Relaxed point defects in ZrO2 (P21/c)

Each is one defect in a periodic cell, named by the atoms that it adds and removes. Nearby atoms may have rearranged, and its site needn't be the most stable one. Unless it was free, the lattice is the bulk crystal's, which may come from another functional.

Cr in place of one Zr atom (CrO48Zr23, charge +2), loosely relaxed in HSE06:
72
Lattice="6.0163 -5.2254 -5.2712 6.0163 5.2254 -5.2712 3.4307 0 10.5131" pbc="T T T"
O 8.623 0.927 -7.165
Zr 10.269 -0.317 -6.797
Zr 7.438 2.338 -6.434
O 9.026 -1.766 -5.961
O 10.92 1.29 -5.467
O 6.238 -1.189 -5.188
O 11.389 -1.275 -5.117
O 6.305 4.502 -4.725
O 8.136 1.722 -4.482
O 7.872 -3.799 -4.376
Zr 9.871 2.768 -4.225
Zr 9.922 -2.368 -4.14
Zr 4.685 2.835 -4.09
Zr 6.934 0.209 -3.756
Zr 12.097 0.234 -3.783
O 8.615 -0.989 -3.423
O 5.588 -4.055 -2.924
O 5.366 1.256 -2.776
O 10.497 1.312 -2.817
O 5.789 -1.423 -2.553
O 11.009 -1.355 -2.531
O 5.747 3.751 -2.406
O 7.703 0.856 -1.86
O 12.816 0.956 -1.927
O 7.635 -4.463 -1.844
O 2.529 0.923 -1.826
Zr 4.237 -0.232 -1.554
Zr 9.421 -0.228 -1.56
Zr 14.527 -0.089 -1.58
Zr 6.499 -2.836 -1.164
Zr 6.525 2.337 -1.101
O 8.221 -1.759 -0.849
O 8.222 3.483 -0.79
O 3.013 -1.664 -0.714
O 10.089 1.274 -0.162
O 4.903 1.26 -0.117
O 5.399 -1.294 0.089
O 10.546 -1.266 0.083
O 7.271 -3.535 0.71
O 12.453 1.669 0.716
O 7.248 1.705 0.803
Zr 8.951 -2.382 1.045
Zr 8.948 2.832 1.123
Zr 6.039 0.213 1.509
Zr 11.225 0.221 1.468
Cr 1.119 0.212 1.679
O 7.734 -0.919 1.837
O 7.778 4.351 1.834
O 12.872 -0.975 1.895
O 2.418 -0.853 1.902
O 9.68 -3.88 2.377
O 4.436 1.321 2.488
O 9.684 1.324 2.462
O 4.829 -1.346 2.716
O 10.076 -1.324 2.694
O 10.078 3.894 2.869
O 6.826 0.953 3.382
Zr 8.513 -0.177 3.708
Zr 3.419 -0.218 3.819
Zr 10.715 -2.783 4.003
Zr 5.614 -2.817 4.151
Zr 5.695 2.429 4.176
O 7.251 -1.595 4.492
O 7.469 3.581 4.545
O 9.064 -3.664 4.817
O 4.128 1.28 5.097
O 9.258 1.403 5.102
O 4.504 -1.275 5.426
O 6.443 1.718 6.053
Zr 8.139 -2.418 6.271
Zr 5.243 0.21 6.786
O 6.881 -0.962 7.134

Cr in place of one Zr atom (CrO48Zr23, charge +1, atomic moments summing to 0.9 μB), loosely relaxed in HSE06:
72
Lattice="6.0163 -5.2254 -5.2712 6.0163 5.2254 -5.2712 3.4307 0 10.5131" pbc="T T T"
O 8.577 0.935 -7.135
Zr 10.258 -0.263 -6.807
Zr 7.388 2.396 -6.385
O 9.027 -1.767 -5.968
O 10.924 1.289 -5.452
O 6.248 -1.212 -5.172
O 11.389 -1.267 -5.122
O 6.279 4.252 -4.918
O 8.145 1.689 -4.487
O 7.878 -3.842 -4.374
Zr 9.839 2.797 -4.202
Zr 9.919 -2.359 -4.149
Zr 4.744 2.912 -4.123
Zr 6.923 0.217 -3.751
Zr 12.111 0.232 -3.755
O 8.606 -0.992 -3.419
O 5.49 -4.002 -2.885
O 5.379 1.321 -2.768
O 10.505 1.319 -2.802
O 5.8 -1.386 -2.538
O 10.993 -1.352 -2.529
O 5.798 3.842 -2.428
O 7.636 -4.463 -1.886
O 7.704 0.872 -1.855
O 12.84 0.939 -1.898
O 2.524 0.921 -1.823
Zr 4.236 -0.217 -1.554
Zr 9.411 -0.23 -1.552
Zr 14.58 -0.136 -1.516
Zr 6.469 -2.838 -1.161
Zr 6.517 2.367 -1.11
O 8.21 -1.766 -0.853
O 3.047 -1.69 -0.752
O 8.217 3.499 -0.783
O 10.086 1.273 -0.152
O 4.904 1.272 -0.126
O 5.397 -1.286 0.095
O 10.53 -1.263 0.094
O 7.273 -3.546 0.703
O 12.437 1.686 0.74
O 7.246 1.715 0.791
Zr 8.951 -2.39 1.044
Zr 8.957 2.846 1.121
Zr 6.05 0.218 1.501
Zr 11.212 0.235 1.494
Cr 1.121 0.198 1.713
O 7.745 -0.913 1.823
O 2.471 -0.934 1.889
O 12.876 -0.947 1.889
O 7.78 4.336 1.852
O 9.681 -3.875 2.392
O 4.437 1.321 2.473
O 9.658 1.34 2.479
O 4.878 -1.349 2.725
O 10.074 -1.323 2.71
O 10.098 3.897 2.813
O 6.817 0.935 3.381
Zr 8.513 -0.184 3.718
Zr 3.429 -0.242 3.781
Zr 10.71 -2.788 4.019
Zr 5.632 -2.832 4.155
Zr 5.686 2.419 4.182
O 7.272 -1.619 4.481
O 7.41 3.567 4.509
O 9.083 -3.695 4.866
O 4.103 1.273 5.091
O 9.238 1.359 5.113
O 4.516 -1.271 5.406
O 6.439 1.734 6.042
Zr 8.144 -2.43 6.301
Zr 5.251 0.232 6.767
O 6.907 -0.926 7.113

Cr in place of one Zr atom (CrO48Zr23, atomic moments summing to 1.8 μB), loosely relaxed in HSE06:
72
Lattice="6.0163 -5.2254 -5.2712 6.0163 5.2254 -5.2712 3.4307 0 10.5131" pbc="T T T"
O 8.576 0.917 -7.101
Zr 10.269 -0.245 -6.805
Zr 7.306 -2.862 -6.394
Zr 7.353 2.436 -6.361
O 9.046 -1.764 -6.012
O 10.939 1.285 -5.428
O 11.381 -1.28 -5.144
O 6.257 -1.241 -5.147
O 6.275 4.064 -5.131
O 8.125 1.726 -4.464
O 7.977 -3.661 -4.382
Zr 9.821 -2.409 -4.15
Zr 9.832 2.82 -4.19
Zr 12.092 0.215 -3.754
Zr 6.923 0.229 -3.742
O 8.618 -0.93 -3.428
O 5.493 -3.973 -2.826
O 10.502 1.331 -2.791
O 5.376 1.365 -2.756
O 5.819 -1.368 -2.519
O 10.965 -1.359 -2.531
O 5.883 3.913 -2.499
O 7.743 -4.328 -1.866
O 12.827 0.901 -1.879
O 2.54 0.892 -1.827
O 7.694 0.884 -1.839
Zr 4.254 -0.217 -1.544
Zr 9.412 -0.219 -1.541
Zr 14.593 -0.179 -1.537
Zr 6.501 -2.831 -1.134
Zr 6.509 2.399 -1.112
O 3.067 -1.708 -0.775
O 8.22 -1.728 -0.815
O 8.227 3.513 -0.801
O 4.918 1.271 -0.125
O 10.089 1.277 -0.14
O 5.398 -1.274 0.109
O 10.546 -1.259 0.111
O 7.273 -3.527 0.748
O 7.262 1.725 0.784
O 12.425 1.709 0.772
Zr 8.98 -2.392 1.077
Zr 8.982 2.847 1.098
Zr 6.074 0.226 1.505
Zr 11.226 0.23 1.526
O 7.775 -0.902 1.825
Cr 1.103 0.23 1.756
O 7.779 4.331 1.827
O 2.512 -0.888 1.871
O 12.925 -0.915 1.861
O 9.685 -3.89 2.433
O 4.487 1.32 2.488
O 9.66 1.345 2.495
O 4.911 -1.35 2.723
O 10.1 -1.348 2.743
O 10.122 3.887 2.733
O 6.832 0.91 3.4
Zr 8.541 -0.21 3.727
Zr 3.438 -0.222 3.762
Zr 5.645 -2.837 4.152
Zr 5.674 2.409 4.166
O 7.31 -1.668 4.465
O 7.365 3.547 4.47
O 9.086 -3.796 4.946
O 4.099 1.279 5.114
O 9.231 1.307 5.122
O 4.541 -1.263 5.379
O 6.441 1.738 6.042
Zr 8.159 -2.44 6.319
Zr 8.188 2.912 6.343
Zr 5.261 0.231 6.766
O 6.942 -0.906 7.09

Cr in place of one Zr atom (CrO48Zr23, charge -1, atomic moments summing to 2.7 μB), loosely relaxed in HSE06:
72
Lattice="6.0163 -5.2254 -5.2712 6.0163 5.2254 -5.2712 3.4307 0 10.5131" pbc="T T T"
O 8.551 0.894 -7.083
Zr 10.285 -0.218 -6.81
Zr 7.354 2.434 -6.359
Zr 7.338 -2.881 -6.346
O 9.065 -1.747 -6.054
O 10.944 1.269 -5.407
O 11.39 -1.28 -5.157
O 6.254 -1.234 -5.141
O 6.263 4.042 -5.141
O 8.11 1.746 -4.458
O 8.038 -3.566 -4.433
Zr 9.754 -2.443 -4.176
Zr 9.829 2.853 -4.17
Zr 12.072 0.207 -3.755
Zr 6.923 0.236 -3.74
O 8.637 -0.882 -3.443
O 5.396 -3.915 -2.78
O 10.5 1.344 -2.776
O 5.369 1.373 -2.757
O 5.837 -1.347 -2.515
O 10.962 -1.348 -2.522
O 5.887 3.91 -2.51
O 12.823 0.892 -1.87
O 7.708 -4.358 -1.841
O 2.547 0.88 -1.843
O 7.686 0.883 -1.828
Zr 4.258 -0.225 -1.543
Zr 9.409 -0.219 -1.541
Zr 14.588 -0.178 -1.538
Zr 6.498 -2.853 -1.137
Zr 6.498 2.405 -1.103
O 3.082 -1.733 -0.806
O 8.229 -1.743 -0.826
O 8.23 3.498 -0.805
O 4.93 1.262 -0.13
O 10.085 1.271 -0.134
O 5.405 -1.274 0.109
O 10.548 -1.262 0.117
O 7.264 -3.517 0.771
O 7.265 1.727 0.788
O 12.411 1.721 0.788
Zr 8.982 -2.4 1.082
Zr 8.982 2.849 1.096
Zr 6.073 0.226 1.51
Zr 11.223 0.225 1.531
O 2.644 -0.885 1.842
O 7.788 -0.892 1.814
O 12.936 -0.897 1.84
Cr 1.02 0.141 1.773
O 7.778 4.334 1.822
O 9.684 -3.899 2.441
O 4.506 1.332 2.495
O 9.657 1.35 2.497
O 10.102 -1.353 2.747
O 4.975 -1.347 2.744
O 10.123 3.887 2.731
O 6.843 0.912 3.403
Zr 3.419 -0.225 3.724
Zr 8.549 -0.221 3.728
Zr 5.649 -2.836 4.159
Zr 5.66 2.407 4.151
O 7.319 -1.677 4.458
O 7.359 3.54 4.458
O 9.079 -3.808 4.961
O 4.094 1.278 5.112
O 9.225 1.302 5.121
O 4.535 -1.264 5.377
O 6.433 1.739 6.037
Zr 8.166 -2.443 6.336
Zr 8.174 2.906 6.336
Zr 5.256 0.23 6.761
O 6.95 -0.898 7.078

Cr in place of one Zr atom (CrO48Zr23, charge -2, atomic moments summing to 3.5 μB), loosely relaxed in HSE06:
72
Lattice="6.0163 -5.2254 -5.2712 6.0163 5.2254 -5.2712 3.4307 0 10.5131" pbc="T T T"
O 8.522 0.89 -7.096
Zr 10.281 -0.213 -6.826
Zr 7.331 2.427 -6.357
Zr 7.368 -2.862 -6.341
O 9.08 -1.704 -6.099
O 10.948 1.261 -5.4
O 6.209 3.948 -5.195
O 11.411 -1.265 -5.146
O 6.245 -1.243 -5.148
O 8.097 -3.4 -4.498
O 8.096 1.747 -4.46
Zr 9.774 -2.405 -4.202
Zr 9.828 2.851 -4.17
Zr 6.919 0.225 -3.749
Zr 12.064 0.214 -3.746
O 8.655 -0.845 -3.447
O 5.343 -3.906 -2.753
O 5.352 1.298 -2.779
O 10.495 1.352 -2.766
O 5.843 -1.368 -2.526
O 10.963 -1.331 -2.506
O 5.717 3.77 -2.462
O 7.733 -4.32 -1.754
O 2.544 0.87 -1.847
O 7.671 0.878 -1.828
O 12.812 0.881 -1.848
Zr 4.257 -0.24 -1.558
Zr 9.397 -0.217 -1.54
Zr 14.579 -0.197 -1.535
Zr 6.501 -2.867 -1.131
Zr 6.468 2.385 -1.108
O 3.07 -1.743 -0.817
O 8.22 -1.725 -0.813
O 8.208 3.484 -0.818
O 4.917 1.258 -0.139
O 10.071 1.273 -0.133
O 5.389 -1.263 0.104
O 10.535 -1.262 0.118
O 7.239 -3.485 0.818
O 7.245 1.729 0.805
O 12.395 1.73 0.786
Zr 8.975 -2.401 1.087
Zr 8.96 2.847 1.084
Zr 6.057 0.22 1.518
Zr 11.21 0.227 1.528
Cr 0.987 0.127 1.722
O 2.691 -0.894 1.836
O 7.786 -0.881 1.81
O 12.914 -0.879 1.793
O 7.777 4.344 1.816
O 9.676 -3.905 2.443
O 4.503 1.345 2.49
O 9.631 1.357 2.492
O 5.002 -1.346 2.743
O 10.09 -1.349 2.741
O 10.12 3.885 2.715
O 6.827 0.901 3.415
Zr 3.384 -0.222 3.71
Zr 8.537 -0.226 3.724
Zr 5.635 2.402 4.146
Zr 5.64 -2.83 4.155
O 7.322 -1.693 4.448
O 7.32 3.532 4.447
O 9.09 -3.829 4.968
O 4.084 1.279 5.121
O 9.209 1.272 5.116
O 4.517 -1.269 5.37
O 6.41 1.726 6.038
Zr 8.167 -2.461 6.338
Zr 8.135 2.87 6.338
Zr 5.236 0.216 6.76
O 6.94 -0.915 7.071
